Relaxed surfaces of Mg3Al2B8O (R-3m)

Miller indices refer to the conventional cell with roughly a = 3.0 Å, c = 47.4 Å. A slab's termination, or an adsorbate's site, needn't be the most stable one. Unless it was free, the lattice is the bulk crystal's, which may come from another functional.

A (0001) slab (4 Al, 16 B, 6 Mg and 2 O atoms), relaxed in r2SCAN:
28
Lattice="3.0229 0 0 0 5.2358 0 0 0 30.2397" pbc="T T F"
Mg 0 5.227 7.253
B 1.511 0.885 8.938
B 0 1.743 8.931
B 0 3.474 8.936
B 1.511 4.333 8.925
Al 1.511 2.61 10.459
Al 0 5.231 10.49
B 1.511 0.872 12.058
B 0 1.744 12.094
B 0 3.486 12.056
B 1.511 4.359 12.09
Mg 1.511 2.616 13.878
Mg 0 5.235 13.878
O 1.511 0.873 15.12
O 0 3.491 15.12
Mg 0 1.746 16.362
Mg 1.511 4.365 16.361
B 0 0.001 18.146
B 1.511 2.622 18.149
B 1.511 0.874 18.182
B 0 3.495 18.184
Al 0 1.75 19.749
Al 1.511 4.371 19.781
B 0 0.002 21.309
B 1.511 0.861 21.302
B 1.511 2.648 21.315
B 0 3.507 21.304
Mg 0 1.754 22.987

A (0001) slab (2 Al, 8 B, 3 Mg and 1 O atoms), relaxed in r2SCAN with the first 5 atoms held:
14
Lattice="3.0229 0 0 -1.5114 2.6179 0 0 0 28.4603" pbc="T T F"
B 1.511 0.873 12.064
B 0 1.745 12.104
Mg 0 0 13.879
O 1.511 0.873 15.12
Mg 0 1.745 16.36
Mg 0 0 7.116
B 0 1.745 8.929
B 1.511 0.873 8.97
Al 0 0 10.511
B 0 0 18.128
B 1.511 0.873 18.181
Al 0 1.745 19.776
B 1.511 0.873 21.247
B 0 0 21.287

A (0 1 -1 14) slab (10 Al, 40 B, 15 Mg and 5 O atoms), relaxed in r2SCAN:
70
Lattice="3.0229 0 0 0 20.0671 0 0 0 23.5302" pbc="T T F"
B 0 0.45 7.336
B 0 9.019 7.304
B 1.511 5.059 7.391
Mg 1.511 2.505 7.506
Al 0 6.68 7.454
B 1.511 16.586 7.518
Al 0 18.199 7.533
Mg 1.511 11.065 7.552
O 0 12.51 7.647
B 1.511 0.034 7.745
B 1.511 8.573 7.665
Mg 1.511 14.037 7.718
B 0 4.443 7.917
B 0 15.975 8.062
B 1.511 7.517 9.204
B 1.511 19.021 9.288
B 0 3.367 9.354
B 0 14.923 9.507
Al 1.511 5.135 9.64
Mg 0 0.946 9.699
Mg 0 9.492 9.66
O 1.511 10.952 9.733
B 0 6.999 9.822
Mg 0 12.463 9.774
Al 1.511 16.678 9.766
B 0 18.55 9.945
B 1.511 2.85 10.05
B 1.511 14.371 10.18
B 0 5.935 11.241
B 0 17.454 11.347
B 1.511 1.805 11.462
B 1.511 13.362 11.601
Al 0 3.612 11.696
Mg 1.511 7.872 11.671
O 0 9.382 11.765
Al 0 15.151 11.834
Mg 1.511 19.415 11.765
B 1.511 5.401 11.929
Mg 1.511 10.892 11.859
B 1.511 16.958 12.068
B 0 1.31 12.183
B 0 12.828 12.289
B 1.511 4.393 13.35
B 1.511 15.914 13.48
B 0 0.213 13.585
B 0 11.764 13.708
Al 1.511 2.085 13.765
Mg 0 6.301 13.756
O 1.511 7.812 13.797
Mg 0 17.818 13.832
Mg 0 9.271 13.87
Al 1.511 13.628 13.89
B 0 3.84 14.023
B 0 15.397 14.176
B 1.511 19.809 14.242
B 1.511 11.247 14.327
B 0 2.788 15.468
B 0 14.32 15.613
Mg 1.511 4.726 15.812
B 1.511 18.729 15.786
O 0 6.253 15.883
B 1.511 10.19 15.865
Al 0 0.564 15.998
B 1.511 2.177 16.012
Mg 1.511 7.698 15.978
Mg 1.511 16.259 16.025
Al 0 12.084 16.077
B 1.511 13.704 16.139
B 0 9.744 16.227
B 0 18.314 16.194

A (1 1 -2 30) slab (20 Al, 80 B, 30 Mg and 10 O atoms), relaxed in r2SCAN:
140
Lattice="5.2358 0 0 1.7453 21.9518 0 0 0 24.6691" pbc="T T F"
Mg 3.308 7.837 7.252
Mg 3.471 16.938 7.292
B 4.274 10.156 7.433
Al 3.476 12.26 7.449
B 2.72 14.391 7.388
B 4.248 14.364 7.394
O 2.554 5.931 7.48
B 2.646 10.175 7.452
B 2.537 1.598 7.592
Mg 1.84 4.04 7.636
B 2.648 19.246 7.612
B 4.283 19.265 7.606
B 1.019 1.422 7.676
Al 3.498 21.312 7.656
Al 6.081 11.242 8.109
B 5.231 9.009 8.325
Mg 6.102 15.759 8.337
Al 6.08 20.315 8.259
Mg 0.916 6.675 8.351
B 1.694 9.061 8.394
B 1.7 13.438 8.357
B 5.279 13.44 8.352
O 5.349 4.709 8.543
B 1.707 18.119 8.515
B 5.232 18.108 8.511
B 5.174 0.543 8.551
B 3.521 0.59 8.634
Mg 4.401 2.875 8.682
Mg 3.565 5.667 9.262
B 4.342 8.008 9.474
B 2.607 8.065 9.535
B 2.632 12.428 9.525
B 4.344 12.429 9.521
O 2.699 3.779 9.609
Al 3.475 10.219 9.562
Mg 3.485 14.77 9.614
B 2.607 17.088 9.642
B 4.346 17.099 9.646
Al 3.48 19.268 9.732
B 2.64 21.496 9.746
B 4.351 21.479 9.722
Mg 1.787 1.871 9.896
Mg 0.912 4.65 10.459
B 5.243 11.353 10.548
B 1.739 7.005 10.611
B 5.235 7.019 10.612
Al 0.865 9.181 10.578
B 1.739 11.363 10.56
O 5.287 2.731 10.723
Mg 6.107 13.728 10.672
Al 6.098 18.238 10.728
B 1.733 20.396 10.729
B 1.732 16.078 10.769
B 5.232 16.068 10.765
B 5.237 20.412 10.762
Mg 4.379 0.818 10.932
Mg 3.53 3.656 11.552
B 2.627 5.995 11.72
B 4.361 5.977 11.698
Al 3.489 8.141 11.714
B 2.614 10.323 11.684
B 4.366 10.322 11.678
O 2.643 1.726 11.809
Mg 3.49 12.688 11.81
B 2.615 15.042 11.891
B 4.357 15.052 11.897
Al 3.487 17.213 11.875
B 2.607 19.388 11.874
B 4.363 19.357 11.852
Mg 3.48 21.719 12.031
Mg 0.883 2.608 12.638
B 1.756 4.939 12.795
B 5.236 4.97 12.817
Al 0.876 7.114 12.794
B 1.748 9.285 12.778
B 5.242 9.275 12.772
O 5.21 0.649 12.86
Mg 6.109 11.639 12.86
B 1.736 18.332 12.95
B 1.749 14.004 12.985
B 5.233 14.005 12.991
Al 6.11 16.185 12.955
B 5.238 18.35 12.971
Mg 6.069 20.671 13.117
Mg 3.475 1.557 13.737
B 2.63 3.931 13.94
B 4.362 3.915 13.907
Al 3.501 6.089 13.941
B 2.631 8.249 13.9
B 4.367 8.259 13.904
O 4.312 21.596 13.946
Mg 3.492 10.599 13.997
B 2.624 12.964 14.109
B 4.356 12.974 14.121
Al 3.498 15.146 14.091
B 2.624 17.322 14.058
B 4.364 17.308 14.057
Mg 3.451 19.677 14.21
Mg 0.831 0.504 14.773
B 1.723 2.831 14.923
B 5.248 2.847 14.947
Al 0.883 5.059 14.937
B 1.756 7.238 15.027
B 5.253 7.228 15.023
Mg 0.878 9.557 15.055
B 1.731 11.899 15.145
B 5.255 11.898 15.148
Al 6.124 14.108 15.107
B 1.756 16.261 15.134
O 1.664 20.548 15.06
B 5.257 16.319 15.195
Mg 6.034 18.66 15.407
B 4.333 1.785 16.035
Mg 5.198 21.451 15.987
B 2.68 1.832 16.118
O 4.25 19.618 16.126
B 2.657 6.208 16.154
B 4.367 6.219 16.158
Mg 3.497 8.568 16.333
B 2.663 10.888 16.312
B 4.32 10.887 16.318
B 2.67 15.265 16.275
B 4.368 15.317 16.344
Mg 3.447 17.652 16.318
Al 3.519 4.012 16.41
Al 3.518 13.084 16.56
B 1.598 0.953 16.993
Al 0.865 3.014 17.013
Mg 2.523 20.287 17.033
B 0.081 0.777 17.077
B 1.715 5.081 17.057
B 5.316 5.062 17.064
Al 6.123 12.066 17.22
B 1.718 14.152 17.217
B 5.325 14.171 17.236
O 1.809 18.396 17.189
B 1.643 9.936 17.281
B 5.351 9.963 17.275
Mg 0.892 7.388 17.377
Mg 6.291 16.49 17.417

A (0 1 -1 11) slab (10 Al, 40 B, 15 Mg and 5 O atoms), relaxed in r2SCAN with the first 23 atoms held:
70
Lattice="3.0229 0 0 1.5114 18.5897 0 0 0 25.8899" pbc="T T F"
B 3.023 8.849 11.248
Al 1.511 10.646 11.313
B 3.023 12.425 11.367
B 1.511 4.435 11.644
Mg 3.023 6.424 11.824
B 1.511 8.413 12.004
B 3.023 0.422 12.281
Al 1.511 2.202 12.335
B 3.023 3.999 12.4
Mg 1.511 16.556 12.838
B 3.023 11.559 12.882
O 3.023 15.043 12.945
B 3.023 18.527 13.008
Mg 1.511 13.53 13.052
B 1.511 7.497 13.49
Al 3.023 9.294 13.555
B 1.511 11.074 13.609
B 3.023 3.083 13.886
Mg 1.511 5.072 14.066
B 3.023 7.061 14.246
B 3.023 17.66 14.523
Al 3.023 0.85 14.577
B 1.511 2.647 14.642
B 1.511 7.084 7.347
Mg 3.023 9.047 7.264
Al 1.511 4.764 7.747
B 3.023 6.658 7.828
B 3.023 3.165 7.891
Mg 3.023 0.635 8.368
B 1.511 2.605 8.499
Mg 1.511 16.234 8.539
O 3.023 17.703 8.486
B 3.023 14.203 8.573
B 1.511 10.263 9.008
Al 3.023 11.954 9.046
B 1.511 13.772 9.021
B 3.023 5.727 9.398
Mg 1.511 7.81 9.6
B 3.023 9.777 9.711
B 1.511 1.725 10.037
Al 3.023 3.506 10.119
B 1.511 5.342 10.13
Mg 3.023 17.881 10.586
B 1.511 12.892 10.67
O 1.511 16.374 10.739
B 3.023 1.254 10.769
Mg 3.023 14.913 10.847
Mg 3.023 15.184 15.026
B 1.511 10.247 15.111
O 1.511 13.716 15.142
B 1.511 17.192 15.209
Mg 3.023 12.214 15.282
B 3.023 6.156 15.773
Al 1.511 7.969 15.801
B 3.023 9.798 15.837
B 1.511 1.695 16.168
Mg 3.023 3.612 16.473
B 1.511 5.763 16.495
B 3.023 1.152 16.777
B 1.511 16.313 16.867
Al 3.023 18.159 16.907
Mg 1.511 13.874 17.312
B 3.023 15.906 17.298
B 3.023 8.992 17.383
O 3.023 12.425 17.388
Mg 1.511 10.924 17.502
B 1.511 8.491 18.03
B 1.511 4.936 18.125
Al 3.023 7.011 18.342
B 3.023 4.84 18.527
